Relaxed surfaces of AuAgZn3O5 (Cm)

Miller indices refer to the conventional cell with roughly a = 5.8 Å, b = 3.1 Å, c = 14.6 Å, beta = 101.2°. A slab's termination, or an adsorbate's site, needn't be the most stable one. Unless it was free, the lattice is the bulk crystal's, which may come from another functional.

A (20-1) slab (4 Ag, 4 Au, 20 O and 12 Zn atoms), relaxed in r2SCAN with the first 20 atoms held:
40
Lattice="3.1306 0 0 1.5653 14.2941 0 0 0 24.1708" pbc="T T F"
Zn 3.131 3.071 10.06
Zn 3.131 8.535 10.194
O 3.131 10.505 10.211
O 1.565 12.977 10.546
Au 3.131 14.255 10.657
O 3.131 1.241 10.767
O 1.565 3.69 11.098
Ag 1.565 5.789 11.156
O 1.565 7.893 11.187
Zn 1.565 11.147 11.251
Zn 1.565 3.027 12.919
Zn 1.565 8.491 13.054
O 1.565 10.461 13.071
O 3.131 12.933 13.405
Au 1.565 14.211 13.516
O 1.565 1.197 13.627
O 3.131 3.646 13.958
Ag 3.131 5.746 14.016
O 3.131 7.849 14.047
Zn 3.131 11.104 14.111
O 1.565 1.036 6.465
Au 1.565 14.188 7.147
Zn 1.565 2.617 7.447
O 1.565 10.489 7.485
Zn 1.565 8.7 7.756
O 3.131 13.134 7.825
O 3.131 3.463 8.13
O 3.131 7.737 8.323
Zn 3.131 11.24 8.315
Ag 3.131 5.623 8.498
Zn 3.131 3.169 15.93
Zn 3.131 8.422 15.983
O 3.131 10.608 15.981
O 3.131 1.217 16.412
O 1.565 3.89 16.685
Ag 1.565 5.91 16.718
Zn 1.565 11.424 16.665
Au 1.565 0.057 16.887
O 1.565 7.965 16.883
O 1.565 13.149 17.405

A (010) slab (7 Ag, 7 Au, 35 O and 21 Zn atoms), relaxed in r2SCAN with the first 30 atoms held:
70
Lattice="5.7201 0 0 3.0784 14.2924 0 0 0 23.7917" pbc="T T F"
Au 5.718 0.005 10.331
O 2.767 1.286 10.331
Zn 3.502 3.105 10.331
O 5.333 3.74 10.331
Ag 5.307 5.84 10.331
O 5.308 7.944 10.331
Zn 3.451 8.571 10.331
O 3.464 10.54 10.331
Zn 5.294 11.199 10.331
O 6.027 13.017 10.331
Au 2.858 0.005 11.896
O 5.627 1.286 11.896
Zn 6.362 3.105 11.896
O 2.473 3.74 11.896
Ag 2.447 5.84 11.896
O 2.448 7.944 11.896
Zn 6.311 8.571 11.896
O 6.324 10.54 11.896
Zn 2.434 11.199 11.896
O 3.167 13.017 11.896
Au 5.718 0.005 13.461
O 2.767 1.286 13.461
Zn 3.502 3.105 13.461
O 5.333 3.74 13.461
Ag 5.307 5.84 13.461
O 5.308 7.944 13.461
Zn 3.451 8.571 13.461
O 3.464 10.54 13.461
Zn 5.294 11.199 13.461
O 6.027 13.017 13.461
O 5.134 3.646 7.13
O 2.483 1.278 7.25
O 5.303 7.757 7.17
O 3.425 10.449 7.155
O 5.453 13.095 7.152
Ag 5.153 5.71 7.27
Zn 3.502 2.875 7.424
Zn 3.674 8.602 7.371
Zn 5.053 11.282 7.443
Au 0.787 0.062 7.535
Zn 6.257 3.195 8.638
O 5.487 1.319 8.749
O 2.448 7.96 8.733
Zn 6.283 8.47 8.657
O 6.284 10.506 8.715
Zn 2.417 11.091 8.681
O 2.87 13.041 8.708
O 2.39 3.734 8.78
Ag 2.445 5.841 8.812
Au 6.079 14.29 8.773
O 5.487 1.319 15.042
O 2.39 3.734 15.012
Ag 2.445 5.841 14.979
Au 6.079 14.29 15.018
O 2.448 7.96 15.058
Zn 6.283 8.47 15.135
O 6.284 10.506 15.076
Zn 2.417 11.091 15.11
O 2.87 13.041 15.083
Zn 6.257 3.195 15.154
Au 0.787 0.062 16.256
Zn 5.053 11.282 16.348
Zn 3.502 2.875 16.368
Zn 3.674 8.602 16.42
O 2.483 1.278 16.542
Ag 5.153 5.71 16.521
O 5.303 7.757 16.622
O 3.425 10.449 16.636
O 5.453 13.095 16.64
O 5.134 3.646 16.662

A (100) slab (8 Ag, 8 Au, 40 O and 24 Zn atoms), relaxed in r2SCAN with the first 28 atoms held:
80
Lattice="3.1306 0 0 0 29.069 0 0 0 25.4928" pbc="T T F"
Zn 0 9.88 10.828
Zn 0 24.415 10.828
Zn 1.565 12.649 11.351
Zn 1.565 27.184 11.351
Zn 0 4.496 11.771
Zn 0 19.031 11.771
O 1.565 9.446 11.928
O 1.565 23.98 11.928
Ag 1.565 7.377 12.312
Ag 1.565 21.912 12.312
O 1.565 5.307 12.668
O 1.565 19.842 12.668
O 0 2.841 12.825
O 0 17.375 12.825
Au 1.565 1.565 12.968
Au 1.565 16.099 12.968
O 0 0.289 13.111
O 0 14.824 13.111
O 1.565 12.334 13.27
O 1.565 26.869 13.27
Zn 1.565 10.4 13.64
Zn 1.565 24.934 13.64
Zn 0 13.169 14.163
Zn 0 27.703 14.163
Zn 1.565 5.016 14.584
Zn 1.565 19.55 14.584
O 0 9.966 14.74
O 0 24.5 14.74
O 2.101 15.114 7.047
O 1.013 0.577 7.05
Au 2.59 1.861 7.188
Au 0.525 16.397 7.187
O 1.036 3.167 7.334
O 2.079 17.704 7.333
O 0.703 12.285 7.742
O 2.414 26.816 7.744
Zn 2.263 13.324 7.959
Zn 0.855 27.855 7.965
Zn 0.982 10.627 8.566
Zn 2.14 25.156 8.565
O 2.528 9.43 8.97
O 0.593 23.961 8.968
Zn 1.294 4.054 9.087
Zn 1.83 18.587 9.088
Ag 2.668 7.245 9.495
Ag 0.455 21.777 9.494
O 2.861 4.999 9.822
O 0.264 19.532 9.822
O 1.789 14.261 10.03
O 1.339 28.796 10.032
Au 2.905 1.038 10.096
Au 0.223 15.571 10.096
O 1.339 2.34 10.177
O 1.788 16.872 10.178
O 0.03 11.801 10.6
O 3.101 26.335 10.599
Ag 0 7.904 15.033
Ag 3.13 22.439 15.035
O 3.13 5.824 15.386
O 0 20.359 15.386
O 1.565 3.365 15.717
O 1.566 17.902 15.72
O 0.001 12.994 16.097
O 3.13 27.527 16.097
Au 3.13 2.271 16.343
Au 0 16.807 16.346
Zn 0 10.854 16.54
Zn 0 25.387 16.54
Zn 1.566 13.871 16.66
Zn 1.565 28.403 16.66
O 1.565 1.179 17.05
O 1.566 15.715 17.053
Zn 3.13 6.097 17.319
Zn 0.001 20.628 17.32
O 1.565 10.625 17.528
O 1.565 25.157 17.529
Ag 1.565 8.579 17.84
Ag 1.566 23.111 17.84
O 1.564 6.516 18.19
O 1.566 21.047 18.191

A (10-1) slab (4 Ag, 4 Au, 20 O and 12 Zn atoms), relaxed in r2SCAN with the first 15 atoms held:
40
Lattice="3.1306 0 0 0 14.6202 0 0 0 25.9902" pbc="T T F"
O 0 12.79 11.209
Zn 0 10.858 11.544
Zn 0 2.568 11.591
Au 1.565 14.022 11.568
O 0 0.635 11.927
O 1.565 2.972 12.731
Zn 0 7.901 12.792
Ag 1.565 5.02 13.198
O 0 9.829 13.194
O 1.565 7.077 13.64
O 1.565 12.188 14.005
Zn 1.565 10.256 14.34
Zn 1.565 1.966 14.387
Au 0 13.42 14.364
O 1.565 0.033 14.723
Zn 0 8.797 7.698
O 0 10.67 7.747
O 1.565 1.117 7.916
O 1.565 7.871 8.176
Au 0 14.46 8.227
O 1.565 13.243 8.497
Zn 1.565 11.24 8.628
Zn 1.565 2.626 9.006
O 0 3.368 9.786
Zn 1.565 8.391 10.046
Ag 0 5.488 10.417
O 1.565 10.328 10.488
O 0 7.53 10.903
O 0 2.466 15.394
Ag 0 4.56 15.649
Zn 1.565 7.297 15.645
O 1.565 9.451 16.128
O 0 6.556 16.467
Zn 0 10.305 16.814
Zn 0 1.932 17.395
Au 1.565 13.276 17.62
O 0 14.543 17.626
O 0 11.959 17.688
Ag 1.565 4.789 17.936
O 1.565 2.696 18.122
